Relaxed structures from a DFT study of one W atom on free-standing pristine monolayer 1H-TaS2

They can include metastable forms and reference structures, such as a clean host or a free molecule. Learned potentials proposed many of the starting structures, and made any amorphous part.

A slab (S32Ta16W, net moment 2 μB), relaxed in rev-vdW-DF2:
49
Lattice="13.3021 0 0 -6.6511 11.52 0 0 0 17" pbc="T T F"
S 6.629 3.829 6.624
S 4.955 0.943 6.714
S 8.299 0.941 6.681
S -0.006 3.825 6.745
S 3.294 3.824 6.713
S 9.998 3.868 6.68
S -1.652 6.726 6.732
S 4.965 6.72 6.683
S 8.344 6.729 6.68
S -3.338 9.608 6.744
S 0.011 9.616 6.746
S 3.326 9.604 6.737
S 1.613 0.932 6.815
S 11.641 0.98 6.805
S 1.679 6.722 6.753
S 6.667 9.596 6.808
Ta 6.632 1.971 8.232
Ta 5.018 4.765 8.233
Ta 8.253 4.768 8.214
Ta 3.332 1.925 8.29
Ta 9.873 1.985 8.252
Ta -1.647 4.797 8.287
Ta 1.658 4.785 8.302
Ta 6.658 7.568 8.253
Ta -3.326 7.7 8.287
Ta -0.003 7.689 8.304
Ta 3.369 7.707 8.296
Ta -1.676 10.562 8.301
Ta 1.703 10.586 8.294
Ta 5.023 10.583 8.291
Ta 0.018 1.983 8.381
Ta -4.92 10.535 8.383
S 5.023 0.971 9.831
S 8.251 0.983 9.829
S 6.644 3.837 9.827
S 3.352 3.867 9.834
S 9.929 3.912 9.811
S 8.348 6.648 9.813
S 1.69 6.735 9.846
S 4.977 6.66 9.831
S -0.001 3.896 9.91
S -1.661 6.72 9.851
S -3.275 9.572 9.913
S 0.029 9.62 9.851
S 3.357 9.623 9.883
S 1.803 1.033 10.035
S 11.378 1.246 9.984
S 6.771 9.244 9.997
W 6.474 11.43 10.376

A slab (S32Ta16W), relaxed in rev-vdW-DF2:
49
Lattice="13.3021 0 0 -6.6511 11.52 0 0 0 17" pbc="T T F"
S 1.675 0.951 6.348
S 8.315 0.966 6.338
S 3.328 3.834 6.329
S 9.976 3.843 6.332
S -1.67 6.714 6.34
S 4.994 6.714 6.332
S 3.323 9.595 6.346
S 6.66 9.601 6.329
S 4.992 0.972 6.358
S 11.612 0.951 6.373
S -0.008 3.867 6.365
S 6.64 3.855 6.359
S 1.668 6.726 6.351
S 8.297 6.72 6.366
S -3.337 9.592 6.353
S -0.001 9.603 6.377
Ta 0.007 1.92 7.841
Ta 3.323 1.943 7.907
Ta 6.68 1.938 7.916
Ta 9.943 1.961 7.911
Ta -1.707 4.807 7.912
Ta 1.705 4.795 7.901
Ta 4.979 4.823 7.915
Ta 8.319 4.789 7.92
Ta -0.013 7.644 7.916
Ta -3.325 7.655 7.917
Ta 3.358 7.668 7.912
Ta 6.621 7.678 7.916
Ta -5.006 10.546 7.909
Ta 5.014 10.514 7.902
Ta -1.693 10.571 7.918
Ta 1.692 10.586 7.915
S 1.707 0.933 9.529
S 11.592 0.929 9.511
S 4.998 0.975 9.47
S 8.306 0.968 9.493
S 3.329 3.838 9.489
S 9.976 3.842 9.502
S 0.002 3.899 9.518
S 6.638 3.858 9.478
S -1.675 6.722 9.493
S 1.674 6.728 9.469
S 4.994 6.714 9.498
S 8.293 6.72 9.472
S -3.335 9.585 9.477
S 0.001 9.602 9.46
S 3.324 9.588 9.475
S 6.656 9.598 9.492
W -0.012 1.925 10.671

A slab (S32Ta16W), relaxed in rev-vdW-DF2:
49
Lattice="13.3021 0 0 -6.6511 11.52 0 0 0 17" pbc="T T F"
S 4.991 0.999 6.333
S 8.31 1.009 6.347
S 11.631 1.002 6.34
S -0.01 3.88 6.348
S 3.335 3.879 6.339
S 6.654 3.878 6.337
S 9.966 3.879 6.342
S 4.993 6.75 6.341
S -1.671 6.751 6.346
S 8.314 6.757 6.334
S 3.32 9.649 6.349
S 0 9.651 6.344
S 1.66 1.02 6.358
S 1.656 6.762 6.387
S -3.315 9.634 6.356
S 6.632 9.632 6.354
Ta -4.993 10.6 7.841
Ta -0.03 1.954 7.907
Ta 3.359 1.96 7.903
Ta 6.66 1.977 7.912
Ta 9.96 1.974 7.915
Ta -1.684 4.822 7.914
Ta 1.674 4.788 7.915
Ta 5.006 4.825 7.912
Ta 8.307 4.82 7.911
Ta -3.345 7.699 7.904
Ta -0.045 7.748 7.916
Ta 3.374 7.735 7.915
Ta 6.665 7.696 7.902
Ta -1.653 10.626 7.906
Ta 1.662 10.623 7.914
Ta 4.981 10.623 7.908
S 1.657 6.761 9.448
S 4.993 1.002 9.482
S 8.309 1.012 9.482
S 11.632 1.002 9.483
S 1.666 1.065 9.529
S -0.017 3.887 9.477
S 3.342 3.884 9.482
S 6.656 3.877 9.488
S 9.962 3.878 9.486
S -1.671 6.743 9.477
S 4.993 6.741 9.479
S 8.313 6.754 9.48
S -3.278 9.611 9.527
S 6.595 9.603 9.532
S 0.008 9.654 9.481
S 3.31 9.651 9.477
W -4.994 10.603 10.667

A slab (S32Ta16W, net moment 2 μB), relaxed in rev-vdW-DF2:
49
Lattice="13.3021 0 0 -6.6511 11.52 0 0 0 17" pbc="T T F"
S 1.694 0.94 6.313
S 11.575 0.997 6.254
S 3.349 3.825 6.34
S 0.02 3.896 6.289
S 1.687 6.705 6.317
S 5.013 6.707 6.341
S 3.287 9.555 6.289
S 6.683 9.583 6.312
S 5.01 0.965 6.35
S 6.698 3.813 6.384
S -1.66 6.711 6.403
S 8.32 6.698 6.351
S -3.3 9.585 6.37
S 0.009 9.602 6.402
S 8.41 1 6.497
S 9.99 3.736 6.496
Ta -0.027 1.909 7.752
Ta 4.984 10.589 7.752
Ta 3.354 1.919 7.902
Ta 1.664 4.806 7.889
Ta 5.001 4.792 7.913
Ta 0.059 7.647 7.927
Ta -3.357 7.666 7.932
Ta 3.321 7.676 7.889
Ta 6.667 7.657 7.902
Ta -4.983 10.555 7.894
Ta -1.666 10.594 7.932
Ta 6.647 1.912 7.957
Ta -1.625 4.734 7.953
Ta 8.32 4.806 7.957
Ta 1.738 10.558 7.953
Ta 10.168 1.809 8.165
S 0.035 3.783 9.442
S 3.392 9.599 9.443
S 8.249 0.92 9.542
S 1.647 0.973 9.516
S 4.966 0.967 9.509
S 3.333 3.834 9.46
S 6.653 3.839 9.503
S 9.979 3.915 9.543
S -1.65 6.728 9.473
S 1.702 6.697 9.493
S 4.997 6.716 9.459
S 8.296 6.735 9.509
S -3.346 9.612 9.475
S -0.002 9.585 9.474
S 6.631 9.607 9.518
W 12.631 0.387 9.819
S 10.921 1.374 10.746

A slab (S32Ta16W, net moment 2 μB), relaxed in rev-vdW-DF2:
49
Lattice="13.3021 0 0 -6.6511 11.52 0 0 0 17" pbc="T T F"
S 1.831 0.894 6.221
S 6.791 9.485 6.22
S -0.043 4.006 6.29
S 3.161 9.554 6.288
S 3.428 3.826 6.363
S 5.051 6.638 6.363
S -1.692 6.705 6.423
S 1.648 6.728 6.365
S -3.288 9.578 6.376
S -0.001 9.634 6.424
S 5.078 0.969 6.48
S 6.722 3.799 6.505
S 8.351 6.638 6.48
S 8.423 1.016 6.686
S 9.982 3.716 6.686
S 11.596 0.985 7.141
Ta 0.373 2.072 7.653
Ta 5.042 10.161 7.652
Ta 1.746 4.784 7.884
Ta 3.38 7.616 7.884
Ta -0.038 7.703 7.945
Ta -4.954 10.539 7.89
Ta 3.349 1.951 7.955
Ta -1.645 4.838 8.034
Ta 5.002 4.792 8.003
Ta 6.636 7.643 7.955
Ta -3.318 7.719 7.997
Ta -1.694 10.534 7.997
Ta 1.64 10.525 8.034
Ta 6.641 1.951 8.127
Ta 8.282 4.793 8.126
Ta 9.905 1.96 8.542
W 12.492 0.466 9.419
S 0.053 3.826 9.44
S 1.672 6.714 9.446
S 3.364 9.561 9.44
S 1.579 0.905 9.541
S 3.325 3.835 9.532
S 4.992 6.723 9.532
S -3.376 9.628 9.542
S 6.656 9.698 9.541
S 4.919 0.936 9.58
S -1.65 6.762 9.566
S 8.3 6.791 9.58
S -0.03 9.569 9.565
S 6.609 3.864 9.672
S 8.139 0.813 9.76
S 10.017 4.065 9.76
S 10.967 1.347 10.78

A slab (S32Ta16W, net moment 2 μB), relaxed in rev-vdW-DF2:
49
Lattice="13.3021 0 0 -6.6511 11.52 0 0 0 17" pbc="T T F"
S 1.547 6.912 6.207
S 3.535 3.595 6.296
S 6.897 9.467 6.342
S 3.119 9.567 6.299
S 5.113 6.612 6.443
S 5.054 0.875 6.618
S -3.262 9.545 6.624
S -0.07 9.622 6.572
S 6.765 3.773 6.666
S 8.393 6.595 6.662
S 8.432 1.031 6.786
S -1.709 6.536 6.802
S 10.08 3.769 7.001
S 11.558 0.916 7.162
S 1.232 1.165 7.203
S -0.039 3.906 7.268
Ta 2.055 4.998 7.424
Ta 5.031 10.101 7.589
Ta 3.4 7.592 7.89
Ta 4.997 4.741 8.072
Ta 6.691 7.633 8.08
Ta -0.05 7.723 8.099
Ta 1.612 10.525 8.117
Ta 3.451 1.725 8.159
Ta -4.822 10.476 8.188
Ta -1.665 10.529 8.242
Ta 6.64 1.913 8.263
Ta 8.284 4.784 8.345
Ta -3.374 7.66 8.262
Ta 9.9 1.937 8.625
Ta -1.78 4.854 8.702
W 12.754 0.616 9.159
Ta 0.811 3.004 9.303
S 1.683 6.605 9.372
S 3.394 9.54 9.449
S 3.094 3.829 9.484
S 4.944 6.714 9.576
S 6.548 9.754 9.597
S 0.048 9.542 9.739
S 4.979 0.941 9.829
S 6.518 3.836 9.796
S 8.224 6.776 9.808
S -3.326 9.561 9.828
S 8.201 0.796 9.89
S -1.627 6.907 9.903
S 1.758 0.823 10.097
S 9.782 3.894 10.12
S 11.25 1.125 10.682
S -0.417 4.144 10.793

A slab (S32Ta16W, net moment 2 μB), relaxed in rev-vdW-DF2:
49
Lattice="13.3021 0 0 -6.6511 11.52 0 0 0 17" pbc="T T F"
S 3.487 3.709 6.16
S 1.612 6.861 6.23
S 1.691 0.83 6.267
S 11.533 0.909 6.338
S 5.063 6.681 6.327
S 4.982 0.902 6.354
S 8.329 0.96 6.408
S 6.73 3.796 6.434
S 6.691 9.498 6.363
S -0.049 9.553 6.401
S 3.312 9.581 6.364
S 8.359 6.65 6.459
S -3.328 9.5 6.472
S -1.681 6.55 6.645
S 10.077 3.845 6.654
S -0.056 3.802 7.203
Ta 2.019 4.908 7.537
W 0.031 1.507 7.796
Ta 3.299 1.844 7.867
Ta 5.015 4.79 7.904
Ta 3.384 7.607 7.866
Ta 1.613 10.55 7.926
Ta 5.033 10.494 7.889
Ta 6.607 1.84 7.96
Ta 9.973 1.851 8.037
Ta 6.647 7.628 7.97
Ta -0.008 7.674 7.992
Ta -5.041 10.521 7.966
Ta -1.682 10.566 7.976
Ta 8.3 4.79 8.078
Ta -3.39 7.618 8.093
Ta -1.794 4.818 8.518
S 1.662 6.612 9.384
S 3.314 9.545 9.428
S 8.269 0.891 9.544
S 11.674 0.878 9.486
S 4.91 0.966 9.512
Ta 0.862 3.347 9.534
S 3.268 3.804 9.45
S 6.575 3.778 9.529
S 4.971 6.669 9.499
S 6.632 9.54 9.523
S -0.011 9.592 9.531
S 1.656 0.989 9.579
S 8.247 6.7 9.638
S -3.362 9.62 9.554
S 9.766 3.665 9.742
S -1.648 6.914 9.726
S -0.765 4.223 10.84

A slab (S32Ta16W, net moment 2 μB), relaxed in rev-vdW-DF2:
49
Lattice="13.3021 0 0 -6.6511 11.52 0 0 0 17" pbc="T T F"
S 2.015 0.809 6.548
S 11.192 0.848 6.486
S 6.693 9.581 6.74
S 8.196 0.966 6.823
S 3.249 9.496 6.816
S 4.978 0.99 6.912
S 6.606 3.861 6.922
S 10.017 3.884 6.894
S -1.663 6.66 6.945
S 4.969 6.661 6.874
S 8.274 6.691 6.862
S -3.332 9.548 6.883
S -0.045 9.561 6.916
S 3.247 3.826 6.991
S 1.614 6.636 6.98
W -0.027 1.253 7.383
S -0.006 3.66 7.359
Ta 5.027 10.491 8.245
Ta 9.894 1.925 8.327
Ta -3.376 7.65 8.429
Ta 3.349 7.637 8.447
Ta 6.622 7.686 8.406
Ta -5.002 10.598 8.415
Ta -1.714 10.588 8.448
Ta 1.669 10.587 8.393
Ta 3.275 1.877 8.516
Ta 6.639 1.937 8.466
Ta 4.94 4.807 8.502
Ta 8.311 4.796 8.454
Ta -0.022 7.646 8.505
Ta -1.743 4.858 8.631
Ta 1.734 4.797 8.674
S 11.743 0.993 9.653
Ta 0.511 2.266 9.669
S 6.607 9.625 9.935
S 3.359 9.656 9.914
S 5.025 0.967 10.027
S 8.34 0.961 9.974
S 9.93 3.774 10.049
S 6.641 3.854 10.029
S 5.012 6.741 10.03
S 8.255 6.724 9.994
S -3.352 9.565 9.982
S 0.002 9.641 9.979
S -1.742 6.838 10.082
S 1.699 6.832 10.096
S 3.349 3.785 10.176
S 1.996 0.679 10.42
S -0.133 4.34 10.514

A slab (S32Ta16W, net moment 2 μB), relaxed in rev-vdW-DF2:
49
Lattice="13.3021 0 0 -6.6511 11.52 0 0 0 17" pbc="T T F"
S 6.975 9.428 6.706
S 11.65 1.298 6.762
S 3.046 9.443 6.767
S 1.679 0.961 6.944
S 8.318 0.972 6.94
S 3.346 3.842 6.927
S 5.007 6.728 6.944
S 4.987 0.979 6.956
S 0.029 3.881 6.979
S 6.648 3.852 6.961
S 9.958 3.87 6.954
S -1.658 6.732 6.986
S 1.653 6.692 6.974
S 8.322 6.69 6.973
S -3.282 9.622 6.978
S -0.027 9.617 6.955
Ta 5.023 10.552 7.262
Ta 0.046 1.935 8.509
Ta 6.636 1.938 8.525
Ta 3.346 1.971 8.524
Ta 9.95 1.961 8.508
Ta -1.672 4.784 8.529
Ta 1.736 4.773 8.531
Ta 4.967 4.781 8.525
Ta 8.297 4.777 8.533
Ta 3.344 7.647 8.509
Ta -3.341 7.692 8.531
Ta 0.023 7.707 8.529
Ta 6.673 7.696 8.513
Ta -4.979 10.553 8.512
Ta -1.636 10.614 8.533
Ta 1.618 10.584 8.508
W 5.027 10.549 9.745
S 1.673 0.959 10.083
S 4.986 0.984 10.098
S 8.325 0.967 10.084
S 3.348 3.84 10.125
S 6.643 3.85 10.094
S 0.024 3.864 10.074
S 9.967 3.851 10.099
S -1.656 6.731 10.075
S 1.665 6.706 10.078
S 5.005 6.734 10.084
S 8.312 6.705 10.085
S -3.299 9.625 10.079
S -0.007 9.619 10.098
S 11.648 1.247 10.227
S 3.089 9.47 10.223
S 6.936 9.451 10.294

A slab (S32Ta16W, net moment 2 μB), relaxed in rev-vdW-DF2:
49
Lattice="13.3021 0 0 -6.6511 11.52 0 0 0 17" pbc="T T F"
S 3.379 8.766 6.157
S 1.49 6.647 7.271
S 5.248 6.635 7.253
S 11.618 0.945 7.417
S 0.005 3.804 7.439
S 3.378 3.805 7.369
S 1.723 0.985 7.474
S 5.043 0.979 7.501
S 6.739 3.811 7.471
S 10.011 3.777 7.489
S -1.652 6.72 7.466
S 8.398 6.723 7.456
S 6.71 9.676 7.513
Ta 3.318 10.607 7.468
S 8.368 0.937 7.559
S -3.271 9.627 7.569
S 0.097 9.659 7.627
Ta 3.378 7.564 8.477
Ta 1.744 4.787 8.907
Ta 5.006 4.81 8.924
Ta 0.055 1.902 9.032
Ta 3.371 1.946 9.032
Ta -1.646 4.779 9.022
Ta 8.404 4.802 9.041
Ta 0.007 7.677 9.011
Ta 6.716 7.721 8.962
Ta 10.059 1.944 9.134
Ta 6.648 1.956 9.1
Ta -3.286 7.652 9.071
Ta -4.946 10.647 9.11
Ta -1.635 10.661 9.136
W 5.339 10.8 9.202
Ta 1.385 10.822 9.476
S 3.391 9.585 9.795
S 4.934 6.821 10.349
S 1.823 6.803 10.355
S 0.088 3.894 10.533
S 3.364 3.926 10.536
S 1.728 1.057 10.64
S 6.647 3.94 10.569
S 10.032 3.875 10.644
S -1.601 6.704 10.6
S 8.308 6.745 10.589
S -3.301 9.606 10.637
S 4.985 1.056 10.678
S 11.743 1.052 10.734
S 6.757 9.541 10.66
S 8.345 1.179 10.843
S -0.102 9.492 10.773

A slab (S32Ta16W, net moment 2 μB), relaxed in rev-vdW-DF2:
49
Lattice="13.3021 0 0 -6.6511 11.52 0 0 0 17" pbc="T T F"
S -3.068 9.451 6.711
S 1.646 1.251 6.777
S 6.391 9.468 6.778
S 4.973 0.96 6.916
S 8.288 0.984 6.903
S 11.625 0.968 6.915
S 6.65 3.841 6.875
S 9.943 3.85 6.904
S -0.034 3.855 6.902
S 3.325 3.867 6.924
S -1.686 6.706 6.917
S 1.645 6.73 6.923
S 4.965 6.707 6.924
S 8.306 6.733 6.916
S 0.001 9.627 6.918
S 3.295 9.621 6.902
W -4.976 10.553 7.254
Ta 3.351 1.939 8.492
Ta 9.938 1.942 8.476
Ta -0.054 1.964 8.492
Ta 6.646 1.97 8.477
Ta -1.709 4.775 8.467
Ta 1.632 4.787 8.47
Ta 5.037 4.772 8.47
Ta 8.268 4.779 8.477
Ta 6.647 7.648 8.492
Ta -3.33 7.693 8.488
Ta -0.035 7.699 8.468
Ta 3.321 7.713 8.47
Ta -1.676 10.557 8.488
Ta 1.662 10.613 8.467
Ta 4.922 10.585 8.492
Ta -4.979 10.555 9.736
S 8.288 0.979 10.043
S -0.042 3.873 10.045
S 3.33 3.883 10.023
S 9.948 3.853 10.042
S -1.675 6.692 10.025
S 1.643 6.731 10.014
S 4.953 6.694 10.024
S 0.018 9.624 10.024
S 3.275 9.62 10.044
S 4.979 0.962 10.057
S 11.618 0.972 10.06
S 6.646 3.843 10.073
S 8.308 6.727 10.057
S 1.647 1.301 10.234
S 6.348 9.443 10.233
S -3.028 9.428 10.289
